Trigonal BaMoCl6 from first principles

This crystal was built from BaMoF6 (R-3; itself a constructed crystal) by replacing F by Cl.

The geometry is from PBEsol (VASP, 520 eV cutoff) under symmetry constraints. Single-point runs followed with EV93 (VASP). Values from r2SCAN (GPAW) follow a separate relaxation.

Computing times, on virtual CPUs of a shared Intel Xeon server
Method | k-points | One run
PBEsol (VASP) | 6×6×6 | not given
EV93 (VASP) | 6×6×6 | not given
r2SCAN (GPAW) | 6×6×6 | 7.9 min on 8 CPUs
HSE06 (VASP) | 4×4×4 | not given
PBEsol+DMFT (w2dynamics) | 6×6×6 | not given
One run is the wall time to compute the 8-atom cell from scratch, at fixed geometry with those k-points, plus any analysis of its bands, orbitals and charges, which differs between methods. DMFT's k-points and times are for primitive cells, which can have fewer atoms, and one run covers its bands and all the iterations of its loop.

An atom moved by 1.1 Å as the cell relaxed, so its bonds may not be those that it was built with. PBEsol often misses the gap of magnetic compounds like this one. EV93 is Engel and Vosko's GGA, whose exchange was fitted to atoms' potentials and not to energies. The density of states is a broadened average over interpolated bands, and can be 20% or more from the value at the Fermi level itself. The spins were started parallel, and another order may lie lower.

The crystal is trigonal (R-3). Its primitive cell in fractional coordinates:
a, b, c = 7.087, 7.087, 7.087 Å; α, β, γ = 54.75°, 54.75°, 54.75°
Cl 0.6869 0.1014 0.4861
Cl 0.3131 0.8986 0.5139
Cl 0.1014 0.4861 0.6869
Cl 0.8986 0.5139 0.3131
Cl 0.4861 0.6869 0.1014
Cl 0.5139 0.3131 0.8986
Mo 0.5 0.5 0.5
Ba 0 0 0

Property | Method and value
Formation energy (eV/atom) | PBEsol gives −1.497, r2SCAN gives −1.759
Spin moment per atom (μB) | PBEsol gives 0.25, r2SCAN gives 0.25, EV93 gives 0.25
Volume per atom (Å³) | PBEsol gives 27.62, r2SCAN gives 28.94
Density of states at E_F (states/eV per atom) | PBEsol gives 0.73, EV93 gives 0.59

It has no band gap in PBEsol, and the states at the Fermi level are mainly Mo d. r2SCAN-L in the program VASP has no result, as it failed a test of convergence. Dynamical mean-field theory (PBEsol+DMFT in w2dynamics; U = 3.7 eV and J = 0.53 eV on Mo d; a static U of 4 eV on Cl p) describes the paramagnet at 600 K. Such results depend on U and J, and some true Mott insulators stay metals. The paramagnet is a bad metal, in which d electrons of Mo scatter too strongly to form quasiparticles, so it has no mass enhancement. It has unscreened d moments of up to 1.8 μB.